Relaxed crystal structures

PbCe2N2 (I4/mmm), relaxed in r2SCAN:
{"group": "I4/mmm", "cell": {"a": 3.947, "c": 14.316}, "sites": [["Pb", "2a", 0, 0, 0], ["Ce", "4e", 0, 0, 0.3271], ["N", "4d", 0, 0.5, 0.25]]}

CeBe2N2 (I4/mmm), relaxed in r2SCAN:
{"group": "I4/mmm", "cell": {"a": 3.083, "c": 10.35}, "sites": [["Ce", "2a", 0, 0, 0], ["Be", "4d", 0, 0.5, 0.25], ["N", "4e", 0, 0, 0.3349]]}

CeIr2Be2 (I4/mmm), relaxed in r2SCAN:
{"group": "I4/mmm", "cell": {"a": 3.956, "c": 9.922}, "sites": [["Ce", "2a", 0, 0, 0], ["Be", "4d", 0, 0.5, 0.25], ["Ir", "4e", 0, 0, 0.3671]]}

CeOs2B2 (I4/mmm), relaxed in r2SCAN:
{"group": "I4/mmm", "cell": {"a": 3.969, "c": 9.722}, "sites": [["Ce", "2a", 0, 0, 0], ["Os", "4d", 0, 0.5, 0.25], ["B", "4e", 0, 0, 0.3301]]}

Ce2N2Te (I4/mmm), relaxed in r2SCAN:
{"group": "I4/mmm", "cell": {"a": 3.997, "c": 12.799}, "sites": [["Te", "2a", 0, 0, 0], ["Ce", "4e", 0, 0, 0.3361], ["N", "4d", 0, 0.5, 0.25]]}

Ce2AsN2 (I4/mmm), relaxed in r2SCAN:
{"group": "I4/mmm", "cell": {"a": 3.881, "c": 12.929}, "sites": [["As", "2a", 0, 0, 0], ["Ce", "4e", 0, 0, 0.3388], ["N", "4d", 0, 0.5, 0.25]]}

CeIr2Si2 (I4/mmm), relaxed in r2SCAN:
{"group": "I4/mmm", "cell": {"a": 4.098, "c": 10.13}, "sites": [["Ce", "2a", 0, 0, 0], ["Ir", "4d", 0, 0.5, 0.25], ["Si", "4e", 0, 0, 0.3752]]}
